Relaxed structures from a DFT study of Zn(C2H5) adsorbed on Ru(0001) precovered with 11.8 O per nm²

They can include metastable forms and reference structures, such as a clean host or a free molecule. Learned potentials proposed many of the starting structures, and made any amorphous part.

A slab (C2H5O12Ru64Zn), relaxed in rev-vdW-DF2 with the first 32 atoms held:
84
Lattice="10.8425 0 0 -5.4212 9.3898 0 0 0 25" pbc="T T F"
Ru 0 1.565 6
Ru 2.711 1.565 6
Ru 5.421 1.565 6
Ru 8.132 1.565 6
Ru -1.355 3.912 6
Ru 1.355 3.912 6
Ru 4.066 3.912 6
Ru 6.777 3.912 6
Ru -2.711 6.26 6
Ru 0 6.26 6
Ru 2.711 6.26 6
Ru 5.421 6.26 6
Ru -4.066 8.607 6
Ru -1.355 8.607 6
Ru 1.355 8.607 6
Ru 4.066 8.607 6
Ru 1.355 0.783 8.138
Ru 4.066 0.783 8.138
Ru 6.777 0.783 8.138
Ru 9.487 0.783 8.138
Ru 0 3.13 8.138
Ru 2.711 3.13 8.138
Ru 5.421 3.13 8.138
Ru 8.132 3.13 8.138
Ru -1.355 5.477 8.138
Ru 1.355 5.477 8.138
Ru 4.066 5.477 8.138
Ru 6.777 5.477 8.138
Ru -2.711 7.825 8.138
Ru 0 7.825 8.138
Ru 2.711 7.825 8.138
Ru 5.421 7.825 8.138
Ru -0.006 1.589 10.254
Ru 2.704 1.568 10.306
Ru 5.414 1.583 10.258
Ru 8.123 1.571 10.303
Ru -1.34 3.905 10.254
Ru 1.333 3.911 10.256
Ru 4.079 3.905 10.256
Ru 6.755 3.91 10.257
Ru -2.716 6.28 10.257
Ru -0.005 6.263 10.317
Ru 2.701 6.282 10.255
Ru 5.417 6.26 10.302
Ru -4.046 8.598 10.251
Ru -1.376 8.602 10.257
Ru 1.371 8.596 10.253
Ru 4.039 8.601 10.258
Ru 1.376 0.79 12.405
Ru 4.042 0.794 12.429
Ru 6.798 0.789 12.427
Ru 9.456 0.793 12.4
Ru 2.71 3.107 12.427
Ru 8.132 3.108 12.425
Ru -1.339 5.483 12.431
Ru 1.334 5.485 12.435
Ru 4.086 5.489 12.427
Ru 6.753 5.488 12.428
Ru 0 7.805 12.432
Ru 5.418 7.796 12.398
Ru -0.005 3.136 12.463
Ru 5.415 3.13 12.462
Ru -2.714 7.825 12.463
Ru 2.711 7.829 12.476
O -0.007 1.535 13.671
O 5.421 1.552 13.658
O -1.363 3.914 13.67
O 1.36 3.912 13.665
O 4.054 3.917 13.666
O 6.786 3.915 13.658
O 2.707 6.25 13.664
O -2.709 6.25 13.66
O -4.096 8.612 13.681
O -1.35 8.606 13.662
O 1.345 8.605 13.672
O 4.11 8.629 13.755
Zn 5.145 9.227 15.312
H 2.602 0.474 16.032
H 1.714 2.014 16.028
C 1.905 1.099 16.61
C 0.612 0.356 16.954
H -0.089 0.981 17.525
H 2.427 1.403 17.532
H -4.621 8.829 17.53

A slab (C2H5O12Ru64Zn), relaxed in rev-vdW-DF2 with the first 32 atoms held:
84
Lattice="10.8425 0 0 -5.4212 9.3898 0 0 0 25" pbc="T T F"
Ru 0 1.565 6
Ru 2.711 1.565 6
Ru 5.421 1.565 6
Ru 8.132 1.565 6
Ru -1.355 3.912 6
Ru 1.355 3.912 6
Ru 4.066 3.912 6
Ru 6.777 3.912 6
Ru -2.711 6.26 6
Ru 0 6.26 6
Ru 2.711 6.26 6
Ru 5.421 6.26 6
Ru -4.066 8.607 6
Ru -1.355 8.607 6
Ru 1.355 8.607 6
Ru 4.066 8.607 6
Ru 1.355 0.783 8.138
Ru 4.066 0.783 8.138
Ru 6.777 0.783 8.138
Ru 9.487 0.783 8.138
Ru 0 3.13 8.138
Ru 2.711 3.13 8.138
Ru 5.421 3.13 8.138
Ru 8.132 3.13 8.138
Ru -1.355 5.477 8.138
Ru 1.355 5.477 8.138
Ru 4.066 5.477 8.138
Ru 6.777 5.477 8.138
Ru -2.711 7.825 8.138
Ru 0 7.825 8.138
Ru 2.711 7.825 8.138
Ru 5.421 7.825 8.138
Ru -0.022 1.561 10.253
Ru 2.727 1.556 10.251
Ru 5.399 1.561 10.253
Ru 8.146 1.556 10.251
Ru -1.363 3.915 10.323
Ru 1.348 3.933 10.252
Ru 4.06 3.916 10.31
Ru 6.769 3.931 10.252
Ru -2.731 6.257 10.253
Ru 0.015 6.251 10.25
Ru 2.692 6.258 10.257
Ru 5.434 6.253 10.254
Ru -4.072 8.611 10.31
Ru -1.363 8.629 10.254
Ru 1.348 8.612 10.311
Ru 4.058 8.624 10.256
Ru 1.357 0.759 12.424
Ru 6.782 0.761 12.424
Ru -0.007 3.133 12.447
Ru 2.731 3.14 12.422
Ru 5.4 3.146 12.426
Ru -1.353 5.472 12.446
Ru 4.068 5.455 12.426
Ru -2.735 7.837 12.426
Ru 0.021 7.832 12.423
Ru 2.688 7.837 12.429
Ru 5.441 7.833 12.426
Ru 4.062 0.785 12.456
Ru 9.483 0.784 12.465
Ru 8.139 3.131 12.454
Ru 1.352 5.48 12.464
Ru 6.773 5.479 12.464
O 5.43 1.568 13.65
O 0.021 1.542 13.677
O 8.115 1.542 13.689
O 2.706 1.569 13.66
O 1.384 3.905 13.673
O 6.751 3.908 13.681
O -2.718 6.285 13.677
O 0.008 6.285 13.683
O 2.721 6.263 13.658
O 5.412 6.265 13.664
O -1.353 8.6 13.652
O 4.069 8.595 13.657
Zn -1.391 3.897 14.69
H 1.094 4.052 16.523
H 0.372 5.671 16.499
C -1.095 4.048 16.616
C 0.27 4.661 16.921
H -1.199 3.03 17.019
H -1.926 4.658 16.999
H 0.416 4.743 18.012

A slab (C2H5O12Ru64Zn), relaxed in rev-vdW-DF2 with the first 32 atoms held:
84
Lattice="10.8425 0 0 -5.4212 9.3898 0 0 0 25" pbc="T T F"
Ru 0 1.565 6
Ru 2.711 1.565 6
Ru 5.421 1.565 6
Ru 8.132 1.565 6
Ru -1.355 3.912 6
Ru 1.355 3.912 6
Ru 4.066 3.912 6
Ru 6.777 3.912 6
Ru -2.711 6.26 6
Ru 0 6.26 6
Ru 2.711 6.26 6
Ru 5.421 6.26 6
Ru -4.066 8.607 6
Ru -1.355 8.607 6
Ru 1.355 8.607 6
Ru 4.066 8.607 6
Ru 1.355 0.783 8.138
Ru 4.066 0.783 8.138
Ru 6.777 0.783 8.138
Ru 9.487 0.783 8.138
Ru 0 3.13 8.138
Ru 2.711 3.13 8.138
Ru 5.421 3.13 8.138
Ru 8.132 3.13 8.138
Ru -1.355 5.477 8.138
Ru 1.355 5.477 8.138
Ru 4.066 5.477 8.138
Ru 6.777 5.477 8.138
Ru -2.711 7.825 8.138
Ru 0 7.825 8.138
Ru 2.711 7.825 8.138
Ru 5.421 7.825 8.138
Ru -0.006 1.585 10.257
Ru 2.705 1.569 10.317
Ru 5.412 1.587 10.255
Ru 8.127 1.565 10.302
Ru -1.336 3.903 10.251
Ru 1.335 3.908 10.257
Ru 4.082 3.901 10.253
Ru 6.75 3.906 10.258
Ru -2.717 6.284 10.254
Ru -0.006 6.263 10.306
Ru 2.703 6.278 10.258
Ru 5.412 6.266 10.303
Ru -4.051 8.6 10.254
Ru -1.377 8.605 10.256
Ru 1.369 8.6 10.256
Ru 4.044 8.605 10.257
Ru 1.372 0.788 12.431
Ru 4.045 0.79 12.435
Ru 6.796 0.794 12.427
Ru 9.463 0.793 12.428
Ru 2.711 3.11 12.432
Ru 8.129 3.102 12.398
Ru -1.334 5.485 12.405
Ru 1.331 5.489 12.429
Ru 4.087 5.484 12.427
Ru 6.745 5.488 12.4
Ru -0.001 7.802 12.427
Ru 5.421 7.803 12.425
Ru -0.003 3.13 12.463
Ru 5.421 3.135 12.476
Ru -2.716 7.831 12.463
Ru 2.704 7.825 12.462
O 0.001 1.556 13.66
O 5.418 1.555 13.664
O -1.385 3.917 13.681
O 1.36 3.911 13.662
O 4.056 3.911 13.672
O -2.718 6.23 13.67
O 2.711 6.247 13.658
O -4.074 8.609 13.67
O -1.351 8.607 13.665
O 1.344 8.612 13.666
O 4.075 8.61 13.658
O 6.82 3.934 13.755
Zn 7.855 4.534 15.311
H -0.106 5.161 16.029
H -0.987 6.705 16.017
C -0.8 5.792 16.604
C -2.096 5.056 16.951
H -1.913 4.141 17.532
H -2.794 5.687 17.518
H -0.276 6.098 17.524

A slab (C2H5O12Ru64Zn), relaxed in rev-vdW-DF2 with the first 32 atoms held:
84
Lattice="10.8425 0 0 -5.4212 9.3898 0 0 0 25" pbc="T T F"
Ru 0 1.565 6
Ru 2.711 1.565 6
Ru 5.421 1.565 6
Ru 8.132 1.565 6
Ru -1.355 3.912 6
Ru 1.355 3.912 6
Ru 4.066 3.912 6
Ru 6.777 3.912 6
Ru -2.711 6.26 6
Ru 0 6.26 6
Ru 2.711 6.26 6
Ru 5.421 6.26 6
Ru -4.066 8.607 6
Ru -1.355 8.607 6
Ru 1.355 8.607 6
Ru 4.066 8.607 6
Ru 1.355 0.783 8.138
Ru 4.066 0.783 8.138
Ru 6.777 0.783 8.138
Ru 9.487 0.783 8.138
Ru 0 3.13 8.138
Ru 2.711 3.13 8.138
Ru 5.421 3.13 8.138
Ru 8.132 3.13 8.138
Ru -1.355 5.477 8.138
Ru 1.355 5.477 8.138
Ru 4.066 5.477 8.138
Ru 6.777 5.477 8.138
Ru -2.711 7.825 8.138
Ru 0 7.825 8.138
Ru 2.711 7.825 8.138
Ru 5.421 7.825 8.138
Ru -2.72 6.27 10.244
Ru -4.061 8.602 10.242
Ru -0.007 1.584 10.257
Ru 2.707 1.571 10.313
Ru 5.413 1.585 10.257
Ru 8.125 1.568 10.311
Ru -1.341 3.905 10.255
Ru 1.332 3.908 10.258
Ru 4.081 3.904 10.256
Ru 6.755 3.911 10.257
Ru -0.002 6.264 10.312
Ru 2.703 6.281 10.259
Ru 5.413 6.262 10.314
Ru -1.367 8.609 10.255
Ru 1.369 8.599 10.255
Ru 4.046 8.603 10.257
Ru 1.38 0.788 12.425
Ru 4.027 0.782 12.435
Ru 6.791 0.788 12.416
Ru 9.465 0.793 12.426
Ru 2.71 3.11 12.428
Ru 8.131 3.11 12.425
Ru -1.335 5.492 12.425
Ru 1.334 5.486 12.431
Ru 4.083 5.484 12.429
Ru 6.751 5.493 12.431
Ru -2.71 7.829 12.409
Ru -0.016 7.794 12.433
Ru 5.426 7.798 12.427
Ru -0.007 3.13 12.461
Ru 5.417 3.135 12.46
Ru 2.708 7.826 12.46
O 5.41 1.548 13.642
O 1.334 8.603 13.65
O 0.007 1.55 13.654
O -1.365 3.923 13.661
O 1.364 3.914 13.66
O 4.057 3.914 13.668
O 6.783 3.92 13.658
O 2.711 6.249 13.66
O -2.706 6.281 13.687
O -4.043 8.597 13.694
O 4.08 8.604 13.655
O -1.394 8.581 13.779
Zn -2.428 7.986 15.34
H 6.367 5.87 16.108
H 5.529 7.435 16.128
C 6.22 6.791 16.692
C -3.299 7.495 16.999
H 5.711 6.507 17.628
H -2.606 6.85 17.557
H -3.445 8.417 17.581

A slab (C2H5O12Ru64Zn), relaxed in rev-vdW-DF2 with the first 32 atoms held:
84
Lattice="10.8425 0 0 -5.4212 9.3898 0 0 0 25" pbc="T T F"
Ru 0 1.565 6
Ru 2.711 1.565 6
Ru 5.421 1.565 6
Ru 8.132 1.565 6
Ru -1.355 3.912 6
Ru 1.355 3.912 6
Ru 4.066 3.912 6
Ru 6.777 3.912 6
Ru -2.711 6.26 6
Ru 0 6.26 6
Ru 2.711 6.26 6
Ru 5.421 6.26 6
Ru -4.066 8.607 6
Ru -1.355 8.607 6
Ru 1.355 8.607 6
Ru 4.066 8.607 6
Ru 1.355 0.783 8.138
Ru 4.066 0.783 8.138
Ru 6.777 0.783 8.138
Ru 9.487 0.783 8.138
Ru 0 3.13 8.138
Ru 2.711 3.13 8.138
Ru 5.421 3.13 8.138
Ru 8.132 3.13 8.138
Ru -1.355 5.477 8.138
Ru 1.355 5.477 8.138
Ru 4.066 5.477 8.138
Ru 6.777 5.477 8.138
Ru -2.711 7.825 8.138
Ru 0 7.825 8.138
Ru 2.711 7.825 8.138
Ru 5.421 7.825 8.138
Ru -4.057 8.601 10.244
Ru 1.373 8.601 10.25
Ru -0.007 1.583 10.258
Ru 2.707 1.569 10.311
Ru 5.413 1.584 10.258
Ru 8.123 1.569 10.31
Ru -1.341 3.903 10.252
Ru 1.333 3.908 10.256
Ru 4.081 3.905 10.256
Ru 6.756 3.911 10.257
Ru -2.722 6.277 10.253
Ru -0.004 6.262 10.308
Ru 2.704 6.28 10.257
Ru 5.415 6.261 10.314
Ru -1.377 8.607 10.257
Ru 4.045 8.603 10.257
Ru 1.378 0.789 12.427
Ru 4.032 0.788 12.43
Ru 6.793 0.787 12.418
Ru 9.464 0.795 12.429
Ru 2.71 3.109 12.425
Ru 8.132 3.111 12.423
Ru -1.336 5.49 12.426
Ru 1.336 5.485 12.429
Ru 4.082 5.486 12.429
Ru 6.756 5.495 12.436
Ru -2.721 7.829 12.446
Ru -0.003 7.799 12.417
Ru 5.421 7.802 12.426
Ru -0.006 3.13 12.46
Ru 5.417 3.136 12.459
Ru 2.706 7.827 12.462
O 5.411 1.55 13.641
O 0.003 1.554 13.657
O -1.366 3.918 13.665
O 1.367 3.911 13.657
O 4.057 3.915 13.667
O 6.784 3.92 13.655
O 2.71 6.249 13.663
O -2.692 6.276 13.708
O -4.072 8.605 13.667
O 1.338 8.607 13.663
O 4.074 8.607 13.657
O -1.366 8.564 13.76
Zn -1.127 7.239 15.183
H -0.185 4.369 15.96
H 1.232 5.422 16.122
C 0.283 5.133 16.596
C -0.638 6.331 16.825
H -1.591 6.035 17.288
H -0.173 7.093 17.467
H 0.527 4.657 17.56
